Relaxed structures: Zn3Sb on amorphous HfO2

The learned potential PET-MAD made the oxide and the electrode by melting and quenching. DFT then relaxed the atoms toward forces of 0.1 eV/Å.

A periodic stack of oxide and electrode (Hf42O84Sb16Zn49), relaxed in r2SCAN:
191
Lattice="10.5 0 0 0 10.5 0 0 0 27.4921" pbc="T T T"
Hf 5.812 4.132 0.084
Hf 0.972 1.533 0.246
O 7.681 5.379 0.641
Hf 10.215 8.714 0.617
Hf 7.626 1.333 0.768
O 9.526 2.226 0.761
O 5.657 2.22 1.043
O 1.089 10.192 1.144
O 8.856 10.053 1.331
O 10.285 4.814 1.353
O 1.282 7.759 1.59
O 6.682 7.461 1.796
O 3.809 9.661 1.79
O 2.223 5.448 1.886
O 6.517 10.347 1.91
O 5.488 4.799 2.006
O 1.155 2.394 2.141
O 9.373 7.542 2.111
O 7.687 3.149 2.299
Hf 9.716 3.287 2.668
Hf 7.27 5.612 2.733
Hf 0.573 6.171 2.76
Hf 7.874 8.86 2.767
Hf 2.08 9.203 2.799
O 3.882 1.525 3.045
Hf 5.466 3.013 3.011
Hf 5.092 10.413 3.306
O 9.156 5.171 3.575
O 1.33 0.275 3.826
Hf 2.186 2.372 3.809
O 0.942 4.144 4.029
O 6.224 1.535 4.223
O 9.244 2.054 4.198
O 1.168 7.765 4.176
O 3.865 3.634 4.28
O 7.558 6.991 4.255
O 3.713 9.164 4.251
O 9.02 9.63 4.297
O 6.556 4.267 4.415
O 6.389 9.248 4.393
Hf 10.277 0.56 5.116
Hf 7.516 2.57 5.497
O 1.144 2.088 5.588
Hf 8.61 5.977 5.648
O 4.865 6.289 5.698
Hf 4.47 8.176 5.843
O 8.967 3.945 6.038
Hf 4.569 4.387 5.964
O 0.151 5.974 5.965
Hf 7.711 9.349 5.965
Hf 0.673 4.011 6.111
Hf 0.821 7.914 6.192
O 8.258 0.76 6.279
O 9.011 7.861 6.367
O 0.34 9.827 6.606
O 6.008 3.183 6.749
O 2.642 4.213 6.663
O 2.726 8.022 6.669
O 5.948 8.982 6.963
Zn 2.515 3.199 8.509
Sb 7.763 5.822 8.708
Zn 0.252 9.889 8.69
Sb 3.578 0.754 8.77
Zn 6.518 3.53 8.803
Sb 10.359 3.335 8.957
Zn 5.743 9.195 9.007
Sb 1.035 7.415 9.482
Sb 4.212 4.809 9.746
Zn 4.065 7.444 9.73
Zn 9.236 0.992 9.828
Sb 6.497 1.134 9.887
Zn 8.622 8.982 9.927
Zn 1.287 1.227 10.026
Zn 9.661 5.536 10.505
Zn 6.668 7.473 10.508
Zn 2.704 9.372 10.489
Zn 1.614 4.653 10.634
Zn 3.591 2.189 11.202
Zn 5.656 5.4 11.884
Zn 0.007 7.742 11.985
Zn 8.206 0.726 12.311
Sb 8.082 3.995 12.282
Zn 8.09 8.469 12.444
Sb 0.416 1.1 12.512
Zn 5.578 1.207 12.485
Zn 0.181 4.521 12.872
Sb 3.842 9.478 12.938
Zn 2.66 4.212 12.955
Zn 5.763 7.697 13.041
Zn 1.68 6.663 13.598
Zn 1.334 9.176 13.638
Zn 3.21 1.598 13.73
Zn 4.922 3.553 13.805
Zn 9.256 6.429 13.818
Zn 4.146 6.033 13.885
Zn 6.662 10.123 14.092
Zn 7.243 2.351 14.212
Zn 6.88 5.46 14.191
Zn 9.417 9.62 14.189
Zn 1.053 2.793 14.609
Zn 7.509 7.932 15.014
Zn 5.106 1.364 15.445
Zn 0.274 5.152 15.444
Sb 9.336 1.517 15.636
Zn 0.434 7.659 15.781
Zn 2.693 6.127 15.972
Zn 0.781 10.159 15.975
Zn 5.319 6.381 16.101
Zn 2.656 1.537 16.239
Zn 6.232 3.834 16.158
Zn 6.931 0.064 16.62
Zn 7.977 5.867 16.635
Zn 1.778 3.817 16.984
Zn 4.027 7.994 17.57
Zn 8.202 2.37 17.829
Sb 6.831 8.21 17.8
Sb 9.759 4.469 17.969
Sb 5.616 2.024 18.127
Sb 2.505 10.037 18.119
Sb 10.291 8.8 18.195
Zn 5.987 5.064 18.329
Sb 3.211 5.482 18.532
Zn 2.835 2.411 18.73
Zn 0.776 6.496 18.971
O 6.757 5.385 20.094
O 2.423 2.236 20.679
O 0.253 6.469 20.955
Hf 6.78 7.21 21
O 4.864 7.493 21.191
Hf 1.664 0.45 21.397
O 7.279 1.802 21.442
O 9.072 4.105 21.398
O 8.458 8.365 21.385
O 10.171 10.379 21.438
Hf 7.138 3.886 21.527
O 1.943 8.91 21.47
O 3.742 0.143 21.62
O 5.031 3.223 21.605
Hf 10.471 8.297 21.657
O 6.246 9.835 21.703
Hf 0.246 4.788 22.028
Hf 5.44 1.188 22.182
O 2.406 5.118 22.169
Hf 3.126 3.257 22.313
Hf 3.934 8.761 22.296
Hf 8.152 10.407 22.289
O 0.942 2.905 22.633
O 6.988 6.021 22.576
O 1.523 0.416 23.431
O 9.066 1.325 23.639
O 4.019 1.908 23.596
O 7.224 3.732 23.552
O 0.08 8.311 23.678
O 6.595 0.88 23.822
O 0.29 5.701 23.803
O 2.718 7.898 23.897
O 8.132 9.302 23.949
Hf 2.412 5.763 24.133
O 4.488 6.024 24.067
O 4.883 9.151 24.066
Hf 0.247 1.962 24.285
Hf 6.426 5.476 24.442
O 2.652 3.792 24.511
Hf 1.469 9.406 24.85
Hf 7.601 2.322 24.982
O 6.503 7.522 25.092
Hf 6.62 9.719 25.116
Hf 9.72 7.071 25.226
O 9.474 3.166 25.298
O 5.678 3.554 25.437
Hf 4.357 7.624 25.471
Hf 3.949 2.508 25.585
O 8.202 5.649 25.582
O 0.627 0.648 25.843
O 5.119 0.837 25.967
O 2.762 6.351 26.09
O 0.476 8.392 26.212
O 3.057 9.211 26.16
O 7.67 0.612 26.354
O 0.139 5.848 26.512
O 5.466 5.955 26.622
O 8.637 8.075 26.762
O 7.546 3.115 26.948
O 0.978 3.412 26.915
O 5.552 8.809 26.905
Hf 9.366 4.3 27.031
O 2.913 1.414 27.108
O 3.756 3.925 27.201
Hf 6.962 7.152 27.278
Hf 4.139 10.319 27.377
Hf 2.051 5.028 27.487

A periodic stack of oxide and electrode (Hf42O84Sb16Zn49), relaxed in r2SCAN:
191
Lattice="10.5 0 0 0 10.5 0 0 0 27.3865" pbc="T T T"
O 6.065 4.91 0.046
O 9.526 0.159 0.138
O 6.766 0.94 0.096
O 3.779 3.618 0.191
Hf 2.785 1.817 0.336
O 1.446 5.823 0.397
O 8.172 3.475 0.735
Hf 5.635 6.951 0.722
Hf 6.209 2.856 0.757
Hf 5.299 10.278 0.801
O 1.255 8.403 0.979
O 4.096 8.587 0.972
O 6.759 8.777 1.132
O 3.81 6.182 1.169
O 9.602 5.473 1.25
O 9.328 8.221 1.407
O 1.982 0.43 1.61
O 4.57 1.626 1.583
Hf 10.254 3.575 1.665
Hf 10.477 9.979 1.772
O 1.855 3.014 1.886
O 7.181 6.224 1.892
Hf 0.336 6.843 2.101
Hf 3.401 4.474 2.193
O 5.393 4.099 2.297
O 10.175 1.612 2.363
O 6.939 2.17 2.73
Hf 7.749 8.13 2.888
O 8.606 10.097 2.867
O 5.35 10.183 2.851
O 0.766 4.959 3.124
Hf 3.795 8.791 3.202
O 2.146 7.447 3.275
Hf 1.837 1.448 3.437
Hf 7.042 4.533 3.449
O 5.431 7.672 3.418
O 8.93 3.614 3.628
O 9.431 7.168 3.679
Hf 8.583 1.374 3.773
Hf 5.224 1.579 3.785
O 3.454 2.801 3.809
O 0.757 10.078 3.757
O 3.579 5.34 3.955
O 3.384 0.192 4.199
O 7.178 6.12 4.617
O 0.646 2.274 4.786
O 5.858 3.627 4.792
Hf 0.213 4.177 4.916
O 7.521 8.621 4.881
O 6.825 0.912 4.958
Hf 2.479 6.641 5.173
O 3.668 8.34 5.265
O 9.235 0.499 5.524
Hf 4.027 3.95 5.56
Hf 5.705 7.394 5.58
O 0.659 7.581 5.597
Hf 8.895 6.977 5.739
Hf 0.32 9.601 5.674
O 1.971 4.667 5.774
O 4.278 1.824 6.009
O 9.513 5.16 6.094
O 4.386 5.965 6.16
Hf 7.554 10.056 6.305
Hf 3.789 10.437 6.294
O 5.584 9.4 6.511
O 1.851 10.245 6.635
O 9.25 8.822 6.836
O 7.171 7.083 6.957
Sb 1.378 6.446 8.563
Zn 7.448 7.051 8.881
Sb 4.77 3.9 8.993
Zn 9.799 8.092 8.967
Sb 7.525 0.785 9.266
Sb 3.665 0.061 9.411
Zn 9.241 2.814 9.574
Zn 5.686 8.9 9.574
Sb 4.045 6.761 9.684
Sb 7.465 4.722 9.98
Zn 1.572 8.879 10.011
Sb 0.966 4.146 10.163
Zn 10.023 10.424 10.25
Zn 7.983 8.803 10.418
Zn 3.279 2.706 10.845
Zn 5.099 4.784 11.632
Zn 6.998 1.233 11.85
Zn 1.706 0.232 11.869
Zn 4.395 0.467 11.877
Sb 9.912 1.756 12.416
Zn 3.4 6.687 12.389
Zn 10.384 4.918 12.505
Zn 7.682 5.224 12.771
Sb 1.098 7.965 12.896
Sb 8.449 8.029 12.908
Zn 5.137 2.702 12.978
Zn 3.125 4.315 13.489
Zn 2.837 1.752 13.602
Sb 5.573 7.709 13.618
Zn 3.307 9.61 13.742
Zn 8.393 0.054 13.816
Zn 5.768 0.385 13.928
Zn 7.518 2.97 14.051
Zn 0.92 3.316 14.321
Zn 5.589 4.957 14.304
Zn 0.721 0.697 14.649
Zn 1.382 5.788 14.6
Zn 9.222 4.766 14.768
Zn 4.762 2.489 15.523
Zn 1.535 8.775 15.458
Zn 9.534 2.426 15.805
Zn 7.253 0.931 15.916
Zn 7.553 8.213 15.865
Zn 5.146 9.287 15.859
Zn 3.409 4.821 16.016
Zn 3.112 0.277 16.09
Zn 10.037 7.279 16.126
Zn 9.485 9.83 16.255
Zn 2.725 2.574 17.127
Zn 5.694 4.481 17.07
Sb 8.033 5.71 17.143
Zn 1.824 6.442 17.061
Zn 0.705 0.9 17.302
Zn 3.475 8.582 17.643
Zn 5.837 7.598 17.711
Zn 0.96 8.624 17.966
Zn 7.335 9.704 17.953
Sb 6.054 1.951 18.106
Zn 8.695 1.985 18.187
Sb 0.443 3.531 18.234
Sb 3.938 5.847 18.579
Zn 10.348 6.25 18.579
Zn 2.735 0.182 18.721
Zn 5.148 9.734 19.238
Sb 9.706 10.092 19.2
O 2.49 1.006 20.503
O 9.966 6.267 20.49
O 6.862 4.753 20.573
O 7.194 8.044 20.986
Hf 0.956 2.256 21.084
Hf 7.961 6.275 21.139
O 5.171 10.16 21.229
O 1.47 4.14 21.462
O 9.719 1.984 21.837
O 4.309 2.929 21.948
Hf 3.799 0.88 22.047
Hf 5.955 4.145 22.216
Hf 0.64 5.935 22.153
Hf 6.591 9.224 22.432
O 8.641 9.952 22.501
O 2.681 6.06 22.681
O 9.184 5.93 22.795
O 6.671 5.956 22.816
O 2.024 1.985 22.915
O 7.478 3.202 23.035
O 2.749 9.699 22.972
Hf 2.772 3.942 23.191
O 0.749 7.785 23.16
Hf 8.492 1.343 23.265
O 6.525 0.646 23.351
O 4.989 8.069 23.495
Hf 2.894 7.787 23.764
O 4.675 4.636 23.856
O 0.653 4.684 23.867
Hf 9.723 8.886 23.93
O 7.666 8.22 23.992
O 4.166 1.062 24.143
Hf 8.762 4.52 24.147
O 0.208 0.145 24.395
O 9.391 2.668 24.653
Hf 6.306 6.96 24.671
Hf 2.446 0.224 24.753
O 7.155 5.096 25.203
O 8.219 0.439 25.283
Hf 5.883 0.826 25.33
O 2.715 3.783 25.26
O 2.133 6.531 25.404
O 2.691 8.914 25.542
O 9.565 8.461 25.81
Hf 4.684 4.436 25.882
Hf 1.074 4.882 25.939
O 9.58 5.299 25.862
Hf 10.057 1.378 26.03
O 5.82 2.767 25.984
O 4.732 6.623 26.094
O 6.069 9.45 26.077
O 1.545 1.176 26.272
O 4.065 0.616 26.646
O 7.282 7.205 26.649
Hf 8.058 9.26 26.806
O 0.269 3.165 27.103
Hf 2.617 7.459 27.213
Hf 8.102 5.4 27.274

A periodic stack of oxide and electrode (Hf42O84Sb16Zn49), relaxed in r2SCAN:
191
Lattice="10.5 0 0 0 10.5 0 0 0 27.1254" pbc="T T T"
Hf 1.003 4.295 0.112
O 0.778 9.237 0.147
O 5.515 3.861 0.199
Hf 1.214 0.676 0.501
O 6.936 5.842 0.462
O 3.215 7.508 0.644
O 9.411 7.482 0.55
O 7.466 9.334 0.616
O 9.464 0.642 0.654
Hf 4.754 5.808 0.674
Hf 7.852 4.058 1.028
Hf 1.103 7.387 0.984
O 5.553 1.387 1.244
Hf 3.886 2.887 1.152
Hf 7.567 7.531 1.374
O 1.933 3.23 1.711
O 2.52 10.018 1.844
O 9.746 3.394 1.871
O 0.836 5.572 1.87
Hf 4.224 9.024 1.883
O 5.556 7.361 2.102
O 4.253 4.725 2.295
O 0.752 0.946 2.489
Hf 9.281 1.358 2.598
O 7.553 2.66 2.6
O 0.374 8.241 2.738
O 7.37 5.227 2.877
O 4.12 2.308 3.097
O 7.727 0.189 3.186
Hf 5.994 1.466 3.263
Hf 0.765 3.973 3.304
O 8.134 7.815 3.308
O 4.997 10.154 3.315
Hf 1.367 9.816 3.617
O 3.258 8.341 3.694
Hf 3.859 4.029 4.248
O 9.824 5.185 4.244
Hf 6.397 6.605 4.217
O 9.749 2.63 4.303
O 2.164 5.331 4.258
Hf 9.965 7.156 4.255
O 9.965 0.015 4.456
Hf 8.046 3.989 4.457
O 2.044 2.906 4.606
O 5.989 3.19 4.588
O 4.621 5.924 4.793
Hf 7.888 9.557 4.918
O 2.611 0.151 4.983
Hf 2.854 7.055 5.102
O 1.074 7.95 5.143
O 6.173 8.44 5.108
O 6.263 0.595 5.266
Hf 4.519 9.784 5.339
O 7.372 5.541 5.5
O 8.903 7.933 5.704
Hf 9.617 1.472 6.021
Hf 2.575 1.8 6.198
O 7.92 2.674 6.165
O 4.08 3.262 6.211
Hf 5.862 2.234 6.491
O 3.723 8.293 6.461
O 8.49 10.461 6.622
O 4.318 0.786 6.744
O 0.794 1.578 6.969
Zn 8.665 7.004 7.491
Sb 9.908 4.717 8.088
Zn 8.585 9.46 8.404
Zn 3.304 8.202 8.455
Sb 0.699 8.796 8.559
Zn 6.826 7.786 8.932
Sb 4.85 6.066 9.014
Sb 6.462 0.394 9.265
Zn 7.742 4.01 9.301
Zn 5.498 3.094 9.442
Sb 2.918 2.352 9.816
Zn 0.09 6.63 9.972
Zn 0.819 4.057 10.327
Zn 4.671 9.23 10.275
Zn 2.309 10.229 10.309
Zn 8.484 0.414 11.024
Zn 0.024 9.409 11.021
Zn 6.545 7.935 11.495
Zn 6.833 3.984 11.678
Sb 8.573 6.238 11.849
Sb 9.613 2.592 11.948
Sb 4.607 5.98 11.88
Zn 4.707 1.976 12.019
Sb 1.691 6.149 12.104
Zn 6.196 10.39 12.239
Zn 2.473 3.475 12.405
Zn 3.608 10.158 12.437
Zn 8.648 8.94 12.581
Zn 1.151 0.318 12.777
Zn 4.797 8.282 13.382
Zn 6.929 2.135 13.483
Zn 4.934 3.857 13.676
Zn 3.181 1.531 14.178
Zn 0.782 2.387 14.308
Zn 7.03 4.91 14.529
Zn 7.485 10.37 14.491
Zn 8.975 3.179 14.587
Zn 8.986 6.64 14.638
Zn 1.028 7.155 14.565
Zn 2.764 9.251 14.58
Sb 10.139 9.481 14.77
Zn 2.702 3.959 14.987
Zn 0.326 4.862 15.243
Sb 6.492 7.726 15.313
Zn 4.779 5.145 15.862
Zn 4.729 2.265 16.13
Zn 7.488 1.979 16.195
Zn 2.321 5.948 16.502
Zn 10.161 1.872 16.569
Zn 6.012 10.453 16.608
Zn 3.424 0.065 16.77
Zn 8.695 4.73 16.759
Zn 1.976 8.545 16.84
Zn 2.223 2.235 16.977
Zn 4.405 7.232 17.142
Zn 9.925 8.894 17.481
Sb 6.168 3.908 17.74
Zn 7.222 8.556 17.873
Zn 1.174 0.219 18.139
Sb 0.793 4.19 18.08
Sb 8.556 0.542 18.303
Zn 0.777 6.961 18.314
Zn 4.135 2.274 18.695
Sb 8.634 6.517 18.681
Sb 4.717 9.231 18.757
O 1.506 0.254 20.165
O 3.789 5.076 20.333
O 1.374 7.042 20.279
O 4.294 1.827 20.581
Hf 1.934 5.105 20.714
O 9.423 8.7 20.734
Hf 0.957 8.935 20.971
O 1.634 3.087 21.268
O 5.123 7.596 21.389
Hf 2.583 1.311 21.529
O 6.414 3.774 21.5
Hf 5.343 5.599 21.45
O 8.077 1.507 21.734
O 6.337 10.193 21.776
Hf 6.061 1.767 21.916
O 9.86 4.699 21.883
Hf 8.494 10.039 21.947
Hf 9.283 6.856 21.99
O 7.306 5.999 22.188
O 2.597 9.537 22.2
Hf 4.682 9.225 22.312
O 0.505 7.72 22.633
O 10.445 10.193 22.613
O 2.109 5.168 22.747
Hf 8.016 4.084 22.876
O 4.3 0.941 22.953
O 8.009 8.293 22.957
Hf 0.775 3.609 23.17
O 4.753 5.731 23.29
O 1.862 1.851 23.475
O 6.765 2.51 23.684
O 9.119 5.925 23.859
O 9.477 2.972 24.002
Hf 6.704 6.956 24.069
O 5.249 8.54 24.129
Hf 1.028 9.178 24.081
O 6.996 4.894 24.596
Hf 3.086 5.41 24.616
O 4.067 3.472 24.712
O 2.474 7.417 24.651
Hf 3.372 1.467 24.821
O 1.376 4.264 24.982
O 2.794 9.981 25.031
O 10.154 8.19 25.104
Hf 5.966 3.329 25.332
O 0.098 0.223 25.38
O 8.019 0.193 25.517
O 5.298 1.301 25.505
Hf 9.333 1.839 25.662
Hf 9.394 6.344 25.747
O 7.7 7.545 25.681
Hf 3.902 8.347 25.691
O 4.773 6.47 25.782
O 0.834 6.259 26.485
Hf 9.273 9.366 26.502
O 0.449 2.408 26.683
O 7.572 2.499 26.66
O 9.304 4.593 26.783
Hf 6.432 0.416 26.86
O 2.951 1.595 26.89
O 3.083 4.718 26.976
O 4.911 9.487 27.11

A periodic stack of oxide and electrode (Hf42O84Sb16Zn49), relaxed in r2SCAN:
191
Lattice="10.5 0 0 0 10.5 0 0 0 27.0097" pbc="T T T"
Hf 3.086 8.904 0.034
Hf 8.118 4.228 0.155
Hf 8.137 9.141 0.156
Hf 5.457 6.428 0.401
O 9.632 7.765 0.554
O 1.732 10.363 0.754
O 6.861 0.358 1.015
O 4.764 2.704 1.025
O 6.577 8.22 1.09
O 4.259 10.459 1.074
O 1.649 5.056 1.165
O 1.536 7.632 1.328
O 7.071 5.553 1.358
O 9.676 4.776 1.506
O 4.06 7.757 1.495
O 4.158 5.19 1.573
O 10.365 1.907 1.691
O 2.422 2.523 1.815
O 7.774 3.104 1.943
O 9.014 9.719 2.023
Hf 8.385 1.201 2.338
Hf 5.733 9.608 2.358
Hf 0.596 3.666 2.476
Hf 2.784 6.451 2.513
Hf 2.52 0.545 2.568
Hf 10.288 8.208 2.572
Hf 4.331 3.494 2.816
O 1.145 9.688 3.146
Hf 7.952 4.977 3.162
O 9.056 6.738 3.404
O 6.789 0.517 3.468
O 3.965 9.94 3.516
O 2.451 4.263 3.578
O 5.832 4.602 3.612
O 1.245 6.853 3.809
O 9.559 3.733 3.962
O 6.234 8.652 4.139
O 9.192 0.97 4.213
O 3.865 6.898 4.191
O 1.788 1.337 4.375
O 4.388 2.4 4.493
O 9.74 8.873 4.636
O 7.387 5.9 5.061
Hf 0.827 10.138 5.128
Hf 4.529 8.906 5.227
Hf 7.574 10.213 5.199
Hf 5.369 5.592 5.412
Hf 8.964 7.144 5.505
Hf 2.582 3.116 5.571
Hf 2.122 6.768 5.614
Hf 9.517 2.428 5.692
O 2.369 8.856 5.717
O 3.16 5.053 5.996
O 5.596 10.419 5.981
O 7.549 1.589 6.091
O 0.741 3.301 6.103
O 0.258 6.636 6.335
Hf 5.479 2.02 6.385
O 5.661 3.971 6.41
O 7.935 8.581 6.445
O 10.346 0.685 6.494
O 4.791 7.304 6.465
O 3.513 1.983 6.959
Sb 8.469 4.511 7.791
Zn 0.36 5.577 8.219
Zn 5.138 7.222 8.403
Zn 7.952 1.987 8.454
Zn 7.544 8.285 8.503
Zn 10.24 0.712 8.629
Zn 3.422 1.22 8.877
Zn 10.292 3.193 9.207
Zn 6.733 5.751 9.311
Zn 5.738 2.148 9.368
Sb 5.335 9.756 9.381
Zn 9.898 8.995 9.751
Zn 1.687 9.858 9.753
Zn 7.983 10.485 9.843
Zn 9.018 6.743 9.896
Zn 1.079 7.165 9.909
Zn 3.354 7.984 9.869
Zn 1.524 1.818 10.238
Zn 1.765 4.594 10.232
Zn 4.243 5.498 10.177
Zn 3.744 2.992 10.67
Zn 6.052 3.88 11.158
Sb 7.979 2.066 11.647
Zn 10.477 2.984 11.789
Zn -0.001 5.661 11.823
Zn 5.17 7.561 11.852
Sb 7.504 5.959 11.953
Zn 2.72 6.644 12.001
Zn 3.172 9.407 11.986
Zn 6.217 10.168 11.998
Zn 8.722 9.315 12.122
Zn 0.604 8.373 12.236
Zn 1.209 0.6 12.509
Sb 4.126 1.328 12.871
Zn 3.289 4.608 13.549
Zn 6.966 8.337 13.651
Zn 6.612 1.806 13.922
Zn 9.383 7.414 13.895
Zn 1.306 6.413 14.045
Sb 0.964 3.379 14.184
Zn 1.732 9.002 14.381
Sb 5.728 4.206 14.701
Zn 0.425 0.64 14.996
Sb 4.639 8.713 15.002
Zn 7.532 6.085 15.131
Zn 3.138 0.573 15.169
Sb 8.301 0.413 15.438
Zn 9.903 5.206 15.36
Zn 3.526 6.364 15.477
Zn 7.845 8.418 16.242
Zn 0.966 7.207 16.375
Zn 0.69 2.592 16.824
Zn 7.939 4.281 16.864
Zn 4.479 3.697 16.962
Sb 0.568 9.623 17.517
Sb 3.094 1.494 17.684
Zn 5.718 1.541 17.778
Sb 5.359 9.227 17.768
Sb 8.258 1.838 17.887
Sb 0.362 5.048 18.026
Zn 2.903 8.417 18.043
Sb 7.033 6.558 18.12
Sb 3.23 5.716 18.172
Zn 9.559 7.447 18.243
Zn 0.048 2.312 19.215
O 10.392 7.59 20.124
O 1.036 0.998 20.436
Hf 0.875 9.268 20.555
O 4.845 0.37 20.695
O 2.88 9.232 20.687
O 3.293 3.124 20.774
Hf 2.98 1.209 20.978
O 6.763 8.519 20.982
O 9.834 2.859 21.057
O 8.54 5.444 21.071
O 6.328 3.388 21.152
O 4.822 6.694 21.224
O 9.724 10.065 21.333
Hf 3.509 4.985 21.419
Hf 4.716 8.875 21.471
Hf 6.852 6.602 21.622
O 7.78 1.175 21.697
O 1.68 5.529 21.702
Hf 10.374 6.39 21.737
Hf 8.136 3.63 21.901
Hf 5.853 1.627 21.998
Hf 8.032 9.63 22.248
Hf 10.288 1.359 22.322
O 0.853 8.09 22.518
O 1.727 0.207 22.695
O 8.633 7.563 22.653
O 3.911 1.549 22.841
O 6.016 10.051 22.875
O 4.303 4.578 23.19
O 7.155 5.046 23.251
O 3.794 8.703 23.33
O 1.19 2.619 23.493
O 9.891 5.41 23.516
O 6.245 7.399 23.481
O 9.123 2.762 23.558
O 9.011 0.165 23.747
O 6.515 2.443 23.783
Hf 1.883 8.992 23.898
Hf 2.669 1.483 24.421
Hf 8.128 6.453 24.448
Hf 5.57 4.138 24.602
Hf 5.592 8.953 24.618
Hf 0.164 3.943 24.67
Hf 8.102 1.56 24.975
O 1.216 0.112 25.132
O 7.662 8.19 25.43
O 6.567 0.117 25.475
O 4.192 2.59 25.459
O 3.849 10.359 25.509
O 1.572 5.015 25.664
O 1.724 7.921 25.72
O 6.838 5.451 25.806
O 9.419 5.554 25.945
O 1.723 2.498 26.099
O 9.547 2.847 26.051
O 4.41 5.088 26.117
O 4.696 7.897 26.091
O 6.884 2.753 26.284
O 9.107 0.35 26.484
Hf 5.314 1.22 26.732
Hf 0.445 1.086 26.82
Hf 0.617 6.412 26.868
Hf 3.067 3.869 26.954
